Relaxed structures: amorphous SiO2/HfO2 with an oxide layer of 50% Ta and 50% Tm

Each slab has the added oxide between SiO2 below and HfO2 above. Learned potentials melted, quenched and relaxed it. DFT then relaxed only its middle, for up to 12 steps.

A slab (Hf24O112Si24Ta4Tm4), relaxed in r2SCAN:
168
Lattice="10.5 0 0 0 10.5 0 0 0 29" pbc="T T F"
O 6.88 1.986 5.072
O 9.453 3.037 5.062
O 0.9 5.006 5.166
O 8.8 5.603 5.287
O 7.811 8.13 5.308
O 8.746 0.333 5.445
O 3.539 5.602 5.464
Si 8.409 1.913 5.648
O 6.226 5.941 5.566
O 4.389 0.881 5.725
Si 9.922 4.499 5.682
O 1.839 7.519 5.676
O 4.967 3.49 5.771
Si 2.026 5.938 5.929
Si 7.684 6.596 5.909
Si 5.539 1.998 5.995
O 10.185 8.838 5.995
O 2.057 10.131 5.977
Si 4.941 5.082 6.082
Si 8.664 9.329 6.056
Si 1.22 8.806 6.419
Si 3.386 0.126 6.766
O 8.416 2.32 7.219
O 10.035 4.465 7.311
O 5.978 1.661 7.541
O 1.813 5.718 7.53
O 7.998 6.759 7.523
O 3.985 9.291 7.452
O 8.048 9.364 7.576
O 4.933 5.23 7.686
O 3.024 1.074 8.01
O 1.264 8.725 8.041
O 1.68 3.224 8.108
Si 0.859 4.606 8.225
O 5.887 7.891 8.235
Si 7.259 2.281 8.335
Si 7.469 8.053 8.375
Si 4.512 8.521 8.753
Si 2.789 2.385 8.892
O 6.734 3.701 8.932
Si 5.25 4.382 9.021
O 10.262 0.124 9.07
O 4.152 3.198 9.164
O 3.561 7.332 9.296
Si 0.682 9.299 9.413
O 7.834 1.402 9.562
O 0.64 4.772 9.814
O 7.694 8.076 9.951
O 4.848 9.518 10.016
Si 9.23 0.807 10.118
O 10.214 8.228 10.138
O 2.194 2.011 10.341
O 5.129 5.402 10.269
O 1.808 9.675 10.499
Si 3.963 6.481 10.633
O 10.026 1.989 10.876
Si 8.851 8.55 10.958
O 2.68 5.64 11.119
O 8.764 10.168 11.185
Si 1.201 5.051 11.345
Si 1.041 2.07 11.448
Si 4.824 9.19 11.629
O 4.488 7.579 11.704
O 0.057 6.035 11.851
Si 2.026 9.903 12.112
O 1.133 3.551 12.181
O 8.699 7.769 12.334
O 3.625 10.086 12.314
O 1.322 0.854 12.477
O 6.064 9.738 12.475
O 6.615 3.302 12.797
Tm 6.828 1.171 12.963
Si 9.523 6.53 12.961
O 1.562 8.668 12.991
O 8.593 5.303 13.419
O 1.947 5.424 13.633
O 8.724 0.82 13.773
O 6.003 6.134 13.887
Ta 6.979 4.478 14.158
O 10.298 7.042 14.282
Hf 2.019 7.307 14.439
O 3.991 7.937 14.484
Hf 1.349 3.853 14.654
O 5.735 1.28 14.756
O 7.985 3.022 15.225
Tm 4.795 9.868 15.198
O 5.358 4.289 15.316
Ta 8.985 1.488 15.43
O 0.316 2.041 15.384
Ta 4.973 6.524 15.473
O 3.403 0.777 15.801
O 2.818 3.335 15.803
O 0.393 5 15.87
O 3.167 6.074 15.926
O 7.773 5.441 15.999
O 6.064 8.109 15.959
O 1.541 8.326 16.049
O 8.778 8.399 16.034
Hf 4.662 2.461 16.119
Hf 9.454 6.553 16.074
O 8.043 0.243 16.476
Tm 1.845 1.393 17.19
Ta 7.421 9.021 17.178
O 5.638 10.12 17.343
O 5.346 6.239 17.473
O 5.966 3.342 17.641
Tm 1.874 5.235 17.68
O 0.172 6.797 17.705
O 0.28 10.363 17.652
O 0.985 3.267 17.914
Hf 7.014 5.077 17.856
O 3.79 2.047 18.032
Hf 1.448 8.658 17.972
O 7.974 7.043 18.089
O 2.842 10.05 18.457
O 2.736 7.211 18.581
O 8.845 1.835 18.653
O 8.677 4.751 18.92
O 8.009 9.474 18.906
O 3.445 4.752 19.084
Hf 4.701 10.304 19.099
Hf 9.627 0.12 19.261
Hf 4.771 3.245 19.295
Hf 10.098 3.232 19.288
Hf 4.444 6.608 19.294
Hf 9.575 6.643 19.377
O 0.196 8.493 19.701
O 5.341 8.467 19.685
O 5.927 5.053 19.761
O 0.502 5.175 19.795
O 0.584 1.491 19.887
O 5.623 1.453 19.861
O 4.515 3.269 21.445
O 9.764 3.264 21.437
O 4.515 6.769 21.444
O 9.762 6.767 21.437
O 4.516 10.271 21.445
O 9.765 10.269 21.441
O 1.795 3.27 21.632
O 7.043 3.271 21.639
O 1.794 6.768 21.637
O 7.044 6.772 21.644
O 1.795 10.268 21.636
O 7.045 10.273 21.639
Hf 0.68 1.518 21.918
Hf 5.929 1.522 21.928
Hf 0.682 5.017 21.919
Hf 5.932 5.021 21.929
Hf 0.682 8.518 21.921
Hf 5.933 8.523 21.927
Hf 3.265 3.268 23.028
Hf 8.52 3.268 23.026
Hf 3.268 6.768 23.029
Hf 8.522 6.769 23.029
Hf 3.268 10.268 23.028
Hf 8.519 10.271 23.028
O 2.123 1.521 23.444
O 4.565 1.519 23.405
O 9.817 1.519 23.397
O 2.123 5.018 23.45
O 4.566 5.02 23.404
O 9.818 5.017 23.394
O 4.566 8.518 23.401
O 9.818 8.514 23.397
O 7.374 1.522 23.453
O 7.376 5.02 23.455
O 2.123 8.519 23.451
O 7.376 8.525 23.454

A slab (Hf24O112Si24Ta4Tm4), relaxed in r2SCAN:
168
Lattice="10.5 0 0 0 10.5 0 0 0 30" pbc="T T F"
O 8.882 0.385 5.331
O 0.942 1.291 5.425
O 6.196 0.616 5.644
O 3.593 0.827 5.558
O 0.524 9.231 5.554
O 0.556 6.672 5.785
Si 10.387 0.167 5.911
O 7.774 2.646 6.124
O 2.601 3.229 6.066
Si 7.65 1.052 6.177
Si 2.325 1.642 6.167
O 9.667 4.363 6.282
O 2.803 8.039 6.29
Si 1.197 8.036 6.406
Si 4.857 0.524 6.542
O 7.023 5.058 6.547
O 5.389 7.23 6.473
Si 8.195 3.984 6.903
O 4.294 5.002 6.878
Si 0.125 5.529 6.852
Si 5.708 5.776 7.135
Si 4.173 8.086 7.151
O 4.696 9.592 7.243
Si 2.924 4.26 7.282
O 10.269 0.291 7.521
O 1.544 5.079 7.512
O 7.701 0.554 7.729
O 2.305 1.253 7.77
O 4.858 1.587 7.8
O 9.619 6.216 7.946
O 0.794 8.129 8.004
O 8.791 8.791 8.426
Si 8.999 10.402 8.431
O 8.339 3.732 8.5
O 3.883 7.493 8.645
Si 3.509 1.893 8.677
O 3.242 3.494 8.687
O 5.988 5.991 8.723
Si 9.894 7.629 8.682
Si 5.052 6.835 9.647
O 9.509 0.294 9.916
O 3.273 1.493 10.228
Si 8.356 3.879 10.181
O 1.429 9.541 10.239
O 1.482 6.008 10.323
O 9.813 7.501 10.305
O 5.432 8.18 10.368
Tm 2.438 7.793 10.527
O 9.834 4.442 10.638
O 4.543 5.718 10.669
O 7.204 4.965 10.757
O 8.022 2.498 10.881
Si 0.267 10.402 10.899
O 1.833 3.565 11.209
Si 0.823 4.83 11.159
O 7.707 8.883 11.198
O 5.665 0.084 11.374
Si 2.3 2.048 11.431
Si 5.732 4.854 11.482
Si 6.143 9.105 11.503
O 0.911 1.219 11.555
Si 9.117 8.249 11.577
O 5.271 3.383 11.767
O 10.102 9.438 12.071
Tm 6.591 1.768 12.202
O 3.343 7.59 12.4
O 3.072 1.886 12.85
O 0.792 5.356 12.773
O 8.879 7.175 12.771
O 5.723 5.801 12.867
O 5.751 8.392 12.935
Si 4.548 6.968 13.262
O 3.535 5.505 13.88
O 7.091 0.195 14.06
O 6.674 2.859 14.057
O 4.371 0.241 14.446
Si 3.251 1.365 14.353
Ta 1.72 5.615 14.378
Ta 8.656 6.748 14.58
O 7.697 5.269 14.768
O 4.835 7.434 14.821
Hf 5.775 9.426 14.83
Tm 5.574 4.37 14.852
O 1.836 0.818 14.957
O 9.724 1.98 15.042
O 10.447 6.592 15.219
O 3.657 2.639 15.343
O 1.514 4.027 15.296
O 2.279 7.346 15.286
Tm 7.567 1.72 15.479
O 7.771 8.156 15.457
O 10.154 9.72 15.765
Ta 0.347 1.081 16.082
Si 2.707 3.433 16.483
O 5.751 5.837 16.527
Hf 0.919 8.183 16.523
O 3.348 4.96 16.57
Hf 3.923 6.932 16.628
O 4.426 9.053 16.686
O 6.72 10.232 16.658
O 6.242 2.921 16.758
Hf 8.537 9.434 17.058
O 1.39 2.448 17.191
O 9.203 0.998 17.422
O 9.751 7.852 17.616
O 1.453 9.84 17.638
O 8.148 5.22 17.819
O 2.03 7.018 17.798
O 3.518 2.915 17.989
Ta 6.444 6.074 18.226
Hf 5.549 9.39 18.23
O 7.24 8.111 18.251
Hf 5.492 2.685 18.502
O 4.909 7.296 18.457
O 5.766 0.754 18.883
O 5.668 4.646 19.137
O 8.711 9.807 19.22
O 10.29 3.129 19.282
Hf 1.882 2.639 19.372
Hf 9.156 1.271 19.501
Hf 8.864 4.499 19.498
Hf 9.107 7.776 19.576
Hf 1.787 9.814 19.61
O 3.084 0.963 19.732
O 10.26 5.955 19.658
Hf 1.712 6.541 19.711
O 7.594 2.748 19.787
O 2.492 4.585 19.863
O 3.048 8.199 19.875
O 0.555 0.911 19.976
O 7.599 6.314 20.039
O 0.496 8.299 20.127
O 4.974 2.791 20.95
O 5.12 9.711 20.895
O 4.935 6.295 21.169
O 8.388 0.942 21.492
O 8.372 8.204 21.523
Hf 3.974 1.026 21.612
O 2.52 2.714 21.616
O 8.413 4.471 21.561
Hf 3.923 4.553 21.563
O 2.503 6.363 21.673
Hf 4.013 8.052 21.675
O 2.599 9.847 21.719
Hf 6.899 2.795 21.928
Hf 6.898 6.299 21.927
Hf 6.899 9.796 21.931
O 6.01 4.546 22.546
O 6.009 1.046 22.553
O 10.484 2.786 22.584
O 10.483 6.292 22.587
O 6.008 8.046 22.554
O 10.483 9.79 22.595
Hf 9.421 1.044 23.3
Hf 9.422 4.545 23.287
Hf 9.421 8.044 23.296
O 3.061 1.042 23.473
Hf 1.734 2.791 23.52
O 3.063 4.546 23.472
Hf 1.736 6.293 23.522
O 3.065 8.044 23.484
Hf 1.736 9.79 23.526
O 8.207 2.794 23.647
O 8.205 6.288 23.643
O 8.204 9.79 23.653
O 0.695 1.044 24.369
O 0.696 4.539 24.36
O 0.694 8.039 24.367

A slab (Hf24O112Si24Ta4Tm4), relaxed in r2SCAN:
168
Lattice="10.5 0 0 0 10.5 0 0 0 29" pbc="T T F"
O 8.595 2.858 5.002
O 0.786 3.398 5.178
O 10.207 0.818 5.267
O 5.875 2.416 5.324
O 2.65 5.409 5.341
O 3.262 2.797 5.477
O 1.741 9.798 5.543
Si 10.053 2.413 5.605
O 3.583 8.041 5.551
O 4.184 0.282 5.763
Si 7.246 3.088 5.904
Si 2.167 3.931 5.882
Si 4.482 1.883 6.008
O 9.866 8.601 5.961
O 5.073 6.066 6.115
Si 3.209 9.513 6.138
Si 0.245 10.005 6.077
O 7.181 4.684 6.186
Si 3.532 6.531 6.154
O 7.477 7.368 6.152
Si 6.567 6.095 6.689
Si 8.673 8.107 6.985
O 10.048 2.59 7.215
O 7.49 2.323 7.313
O 2.063 4.099 7.516
O 4.572 2.184 7.597
O 2.935 6.519 7.675
O 3.147 9.309 7.74
O 0.291 10.341 7.667
O 8.343 9.506 7.779
Si 8.811 2.454 8.235
O 6.499 6.269 8.31
O 8.938 7.068 8.254
O 0.88 8.062 8.407
Si 2.335 5.307 8.587
Si 9.527 10.202 8.677
O 0.659 5.544 8.823
Si 10.385 6.948 9.014
Si 2.219 8.834 8.955
O 8.911 1.117 9.104
Si 4.695 2.269 9.203
O 8.86 3.65 9.393
O 5.76 1.085 9.641
O 5.139 3.66 9.835
O 1.903 10.151 9.788
O 3.31 1.853 9.924
Si 6.53 6.435 9.92
O 2.863 7.716 9.919
O 2.678 4.779 10.023
O 9.856 9.476 10.071
O 0.768 2.014 10.386
O 7.311 7.777 10.373
Si 2.043 1.085 10.53
O 5.04 6.602 10.558
O 10.279 7.027 10.634
Tm 0.673 4.05 10.737
O 7.138 5.147 10.687
Si 8.13 3.901 10.868
Si 6.476 1.055 11.058
Si 3.767 7.467 11.243
O 7.382 2.466 11.287
Si 10.223 8.513 11.335
O 7.202 10.169 11.344
Tm 4.199 4.582 11.628
Si 7.431 8.615 11.771
O 9.295 4.253 11.943
O 3.811 8.949 11.922
O 2.358 0.64 12.078
O 1.11 8.827 12.072
O 3.3 6.388 12.286
O 8.968 8.576 12.317
O 5.554 1.317 12.38
O 1.942 3.944 12.441
Si 2.462 9.61 12.572
O 6.515 7.965 12.906
O 5.78 4.187 13.123
Ta 6.487 2.574 13.473
O 8.278 2.722 13.741
Si 1.738 3.448 14.018
O 9.999 6.446 14.108
O 0.85 2.117 14.211
O 2.483 9.569 14.186
O 3.375 3.116 14.338
Hf 9.226 4.423 14.374
O 7.621 5.67 14.848
Hf 6.278 7.283 14.796
O 4.299 7.125 14.904
O 10.194 9.324 14.862
O 0.865 4.461 15.007
O 5.905 2.128 15.228
Tm 0.98 0.4 15.298
Ta 10.185 7.601 15.482
O 5.936 9.171 15.519
Hf 3.372 8.515 15.811
Ta 4.004 2.252 15.914
O 8.182 7.966 15.922
O 3.214 0.595 16.043
O 8.152 0.773 15.987
O 8.436 3.727 16.086
O 1.574 7.603 16.131
Ta 7.393 9.744 16.622
O 2.536 3.135 16.694
O 6.008 6.51 16.86
Hf 7.835 5.678 17.02
Hf 7.2 2.35 17.168
O 9.895 6.411 17.168
O 0.427 0.526 17.442
O 5.144 3.048 17.365
Tm 1.595 5.056 17.369
O 6.166 0.384 17.616
O 0.141 3.49 17.726
O 4.094 8.708 17.671
O 3.544 5.79 18.087
Hf 1.637 2.046 18.236
O 8.5 9.325 18.182
O 7.682 4.091 18.344
Hf 5.041 7.027 18.588
O 8.438 1.69 18.668
O 2.98 0.79 18.829
O 7.72 6.797 18.759
Hf 4.742 0.017 19.133
Hf 9.759 0.089 19.064
O 2.412 3.74 19.09
Hf 9.412 3.494 19.231
Hf 4.388 3.785 19.205
Hf 9.544 7.175 19.213
O 10.434 5.38 19.588
O 0.161 8.834 19.648
O 0.263 1.856 19.744
O 5.394 1.907 19.7
O 5.521 5.325 19.71
O 5.574 8.766 19.716
O 4.291 0.081 21.335
O 9.542 0.086 21.329
O 4.287 3.584 21.332
O 9.536 3.586 21.33
O 4.29 7.084 21.335
O 9.539 7.078 21.332
O 1.567 0.079 21.531
O 6.819 0.081 21.521
O 1.565 3.581 21.535
O 6.815 3.581 21.523
O 1.567 7.074 21.534
O 6.816 7.081 21.523
Hf 0.452 1.83 21.816
Hf 5.701 1.83 21.813
Hf 0.451 5.328 21.822
Hf 5.7 5.331 21.812
Hf 0.454 8.828 21.816
Hf 5.7 8.831 21.817
Hf 3.038 0.078 22.92
Hf 8.288 0.081 22.912
Hf 3.039 3.578 22.921
Hf 8.285 3.58 22.914
Hf 3.038 7.077 22.922
Hf 8.286 7.079 22.914
O 1.89 1.829 23.347
O 4.331 1.83 23.286
O 7.138 1.83 23.34
O 9.579 1.833 23.285
O 4.334 5.331 23.289
O 7.139 5.331 23.338
O 9.58 5.329 23.294
O 1.889 8.827 23.345
O 4.332 8.833 23.292
O 7.139 8.831 23.34
O 9.58 8.833 23.283
O 1.891 5.328 23.353

A slab (Hf24O112Si24Ta4Tm4), relaxed in r2SCAN:
168
Lattice="10.5 0 0 0 10.5 0 0 0 29" pbc="T T F"
O 2.804 2.815 5.027
O 8.186 3.61 5.008
O 4.209 0.537 5.238
O 5.684 2.677 5.175
O 0.268 4.088 5.348
O 9.304 6.249 5.265
O 7.726 0.898 5.392
O 0.856 7.983 5.45
Si 4.201 2.12 5.6
Si 7.235 2.443 5.683
Si 9.264 4.665 5.682
O 8.827 8.846 5.691
O 6.186 9.282 5.671
O 3.549 8.567 5.758
Si 1.425 3.113 5.919
Si 9.853 7.605 6.001
Si 4.667 9.713 6.059
Si 7.643 9.903 6.084
O 0.707 1.694 6.313
Si 2.077 8.446 6.433
O 1.689 9.894 7.038
O 4.124 2.274 7.206
O 8.797 4.752 7.236
O 7.365 2.613 7.305
O 1.978 3.761 7.304
Si 0.971 0.713 7.596
O 10.065 7.369 7.628
O 4.688 10.034 7.647
O 2.145 7.383 7.666
O 7.71 10.076 7.695
Si 2.926 2.761 8.173
Si 7.881 3.848 8.223
O 10.11 0.345 8.358
O 6.522 4.848 8.477
O 1.993 1.491 8.603
Si 0.854 7.152 8.631
O 5.077 7.398 8.559
Si 8.586 0.255 8.884
Si 4.908 9.012 8.948
O 0.648 5.634 9.169
Si 5.872 6.107 9.291
O 3.513 3.489 9.441
O 8.806 4.112 9.555
O 8.023 1.319 9.813
O 6.253 9.381 9.791
O 0.797 8.202 9.855
O 7.065 6.892 10.061
O 8.79 8.985 10.053
O 3.786 9.303 10.108
Si 9.996 5.049 10.17
O 4.863 5.493 10.408
Si 7.28 8.416 10.532
Si 3.982 4.192 10.793
Si 10.019 8.133 10.836
O 9.497 6.566 10.937
O 0.042 4.349 11.464
O 4.822 3.106 11.634
O 2.684 4.67 11.605
Si 3.694 9.738 11.675
O 2.145 10.132 12.03
O 4.732 0.441 12.067
O 7.324 8.47 12.125
O 10.328 8.731 12.289
Si 4.957 1.927 12.718
O 1.431 6.802 12.667
O 3.705 8.449 12.712
Si 2.093 5.319 12.952
Tm 9.667 5.417 13.041
O 7.995 4.266 13.208
Ta 1.57 8.736 13.227
O 6.358 2.146 13.514
O 3.822 2.112 13.891
O 0.978 4.657 13.978
O 3.324 5.386 13.995
Ta 7.692 8.755 14.009
O 8.433 10.423 14.096
Si 7.045 3.472 14.174
O 8.802 7.118 14.263
Tm 4.394 7.168 14.479
O 5.96 8.548 14.536
O 0.857 9.814 14.618
O 5.872 4.535 14.705
O 2.431 7.832 14.933
O 3.451 10.414 15.541
O 7.841 3.134 15.574
Ta 3.692 1.744 15.732
Tm 2.042 4.94 15.879
Tm 9.598 10.423 15.872
O 8.158 8.833 16.057
O 2.277 2.808 16.195
O 5.266 2.617 16.344
Hf 8.869 7.047 16.329
O 4.192 5.768 16.42
Hf 2.165 9.195 16.425
O 0.02 5.764 16.543
Ta 5.727 4.733 16.606
O 7.113 6.042 16.615
O 9.773 1.955 16.654
O 0.192 8.582 16.82
Si 8.299 2.71 17.081
O 7.495 1.354 17.723
O 3.07 8.191 17.827
O 1.496 0.143 17.92
O 4.136 0.837 17.941
O 7.012 3.709 17.89
O 9.312 3.651 18.238
O 4.592 3.916 18.342
O 9.561 0.065 18.413
O 1.702 4.43 18.374
O 9.078 7.215 18.407
Hf 0.208 1.813 18.534
Hf 5.575 2.131 18.46
Hf 0.055 5.494 18.552
Hf 0.199 8.872 18.865
O 1.108 6.991 19.28
O 6.914 9.249 19.52
Hf 3.022 0.353 19.628
O 1.835 2.107 19.655
Hf 3.134 3.851 19.704
Hf 8.039 0.391 19.759
O 6.877 5.724 19.842
Hf 3.024 7.609 19.759
Hf 7.889 4.032 19.863
Hf 7.75 7.519 19.913
O 6.909 2.15 20.06
O 1.697 9.306 20.091
O 9.545 1.977 20.205
O 4.272 2.097 20.221
O 3.763 5.721 20.223
O 9.478 5.365 20.28
O 9.322 9.019 20.348
O 4.198 9.2 20.263
O 2.988 0.384 21.913
O 8.239 0.377 21.914
O 2.984 3.873 21.91
O 8.235 3.881 21.913
O 2.99 7.378 21.909
O 8.238 7.377 21.915
O 0.265 0.377 22.111
O 5.517 0.378 22.104
O 0.263 3.878 22.109
O 5.513 3.876 22.107
O 0.266 7.376 22.103
O 5.516 7.379 22.11
Hf 4.399 2.126 22.397
Hf 9.651 2.127 22.397
Hf 4.402 5.627 22.393
Hf 9.649 5.627 22.398
Hf 4.403 9.129 22.395
Hf 9.651 9.126 22.398
Hf 1.737 0.377 23.499
Hf 6.986 0.377 23.497
Hf 1.736 3.876 23.497
Hf 6.984 3.876 23.497
Hf 1.737 7.375 23.492
Hf 6.988 7.376 23.5
O 0.588 2.128 23.925
O 3.03 2.129 23.873
O 5.837 2.126 23.924
O 8.278 2.129 23.868
O 0.59 5.63 23.923
O 3.031 5.626 23.863
O 5.839 5.627 23.922
O 8.281 5.629 23.873
O 0.59 9.124 23.924
O 3.031 9.129 23.865
O 5.84 9.131 23.925
O 8.281 9.127 23.871

A slab (Hf24O112Si24Ta4Tm4), relaxed in r2SCAN:
168
Lattice="10.5 0 0 0 10.5 0 0 0 29" pbc="T T F"
O 7.322 1.73 5.03
O 6.641 9.567 5.11
O 9.236 10.458 5.139
O 7.77 4.581 5.348
O 7.495 7.1 5.296
O 0.609 8.67 5.255
O 1.306 0.767 5.499
Si 7.697 0.242 5.582
O 10.034 6.24 5.561
O 4.83 7.526 5.698
O 2.22 6.694 5.755
Si 6.352 8.117 5.842
Si 0.179 10.134 5.793
Si 7.357 3.101 5.937
Si 8.454 5.959 5.938
O 3.028 2.708 5.969
O 4.219 4.967 6.058
Si 0.727 7.261 6.056
Si 3.73 6.478 6.322
O 5.844 3.1 6.554
Si 1.938 1.7 6.671
Si 4.263 3.494 6.725
O 8.655 2.882 6.865
O 7.672 0.173 7.217
O 6.643 8.289 7.425
O 0.143 10.117 7.424
O 0.671 2.4 7.472
O 8.443 6.073 7.571
O 0.541 7.594 7.656
O 2.887 0.908 7.757
O 3.634 6.554 7.92
Si 9.725 2.888 8.053
Si 7.491 9.409 8.225
O 3.903 3.24 8.317
Si 0.024 8.908 8.504
O 10.012 4.357 8.687
O 8.91 8.839 8.745
Si 3.434 1.799 8.991
Si 8.855 5.421 8.958
O 9.093 2.103 9.317
O 6.509 2.104 9.536
O 7.668 4.445 9.48
Si 3.214 6.295 9.54
O 6.643 9.907 9.496
O 4.401 0.795 9.783
O 0.796 9.37 9.849
O 9.472 6.552 9.917
Si 7.827 2.903 9.982
O 1.676 6.666 10.032
O 2.367 2.331 10.105
Si 5.96 0.702 10.184
O 3.315 4.803 10.229
O 4.355 7.1 10.395
Si 0.263 6.651 10.892
Si 2.815 3.535 11.084
O 6.307 5.458 11.534
Si 0.472 9.492 11.473
O 7.987 2.861 11.584
O 6.281 0.684 11.742
Si 5.274 6.652 11.665
O 0.132 7.95 11.827
O 9.778 10.47 11.822
O 10.466 5.48 11.948
O 4.055 2.975 12.041
O 1.677 3.754 12.181
O 6.09 7.994 12.206
O 1.759 9.849 12.421
Tm 8.141 0.881 12.659
Tm 6.542 3.845 12.798
O 4.339 6.184 12.937
Si 0.838 4.788 13.1
O 3.762 0.579 13.428
Si 3.885 2.183 13.48
Si 2.598 9.977 13.793
Ta 6.782 8.345 13.92
O 1.747 5.808 13.957
O 8.096 2.472 14.13
O 10.333 4.058 14.126
O 5.248 2.693 14.155
O 7.338 10.03 14.184
O 2.565 2.706 14.386
O 3.191 8.583 14.352
O 8.197 7.308 14.481
Hf 3.419 6.577 14.56
O 7.007 4.748 14.782
O 1.772 0.176 15.064
O 5.779 7.46 15.294
Ta 9.07 3.377 15.393
O 4.007 5.187 15.888
Ta 2.034 1.832 15.965
Ta 7.291 6.243 15.994
O 10.383 2.165 16.112
Tm 5.624 3.448 16.109
O 9.002 5.226 16.324
O 3.885 1.8 16.382
O 7.821 2.784 16.831
O 6.31 5.257 17.248
O 2.001 2.82 17.706
O 7.966 7.264 17.667
O 10.421 0.043 18.042
O 2.586 0.085 18.041
Tm 4.05 5.625 18.005
O 2.688 7.364 17.954
O 7.942 0.047 18.051
Hf 9.164 1.746 18.142
O 5.229 7.474 18.117
O 5.136 0.134 18.227
O 4.905 3.457 18.207
O 10.452 7.217 18.184
O 10.031 3.691 18.309
Hf 9.294 5.553 18.382
Hf 3.817 1.736 18.512
Hf 9.179 8.925 18.458
Hf 3.852 8.953 18.542
O 2.366 5.2 19.375
O 7.64 2.106 19.498
Hf 1.246 0.125 19.633
Hf 6.583 0.174 19.595
Hf 1.185 3.547 19.556
O 7.709 5.331 19.576
Hf 1.422 7.073 19.576
Hf 6.509 7.145 19.581
Hf 6.362 3.698 19.655
O 7.71 8.805 19.832
O 10.357 1.783 19.984
O 2.428 1.877 19.992
O 5.2 5.461 20.042
O 2.448 8.884 19.987
O 5.206 1.872 20.127
O 10.474 5.453 20.093
O 5.194 8.921 20.133
O 10.399 8.945 20.083
O 1.079 0.143 21.744
O 6.328 0.143 21.733
O 1.078 3.641 21.74
O 6.326 3.646 21.734
O 1.08 7.147 21.739
O 6.328 7.143 21.732
O 3.801 0.147 21.926
O 9.053 0.144 21.934
O 3.797 3.644 21.925
O 9.052 3.645 21.933
O 3.802 7.145 21.933
O 9.05 7.147 21.928
Hf 4.917 1.896 22.213
Hf 10.169 1.895 22.225
Hf 4.914 5.394 22.215
Hf 10.165 5.397 22.219
Hf 4.917 8.896 22.213
Hf 10.169 8.894 22.224
Hf 2.335 0.144 23.325
Hf 7.581 0.143 23.32
Hf 2.331 3.643 23.323
Hf 7.578 3.644 23.32
Hf 2.331 7.144 23.324
Hf 7.578 7.144 23.318
O 1.036 1.895 23.701
O 3.48 1.894 23.742
O 6.285 1.897 23.687
O 8.726 1.894 23.746
O 1.033 5.398 23.692
O 3.475 5.39 23.744
O 6.281 5.395 23.69
O 8.723 5.397 23.743
O 1.039 8.893 23.699
O 3.481 8.897 23.743
O 6.285 8.895 23.688
O 8.727 8.892 23.746
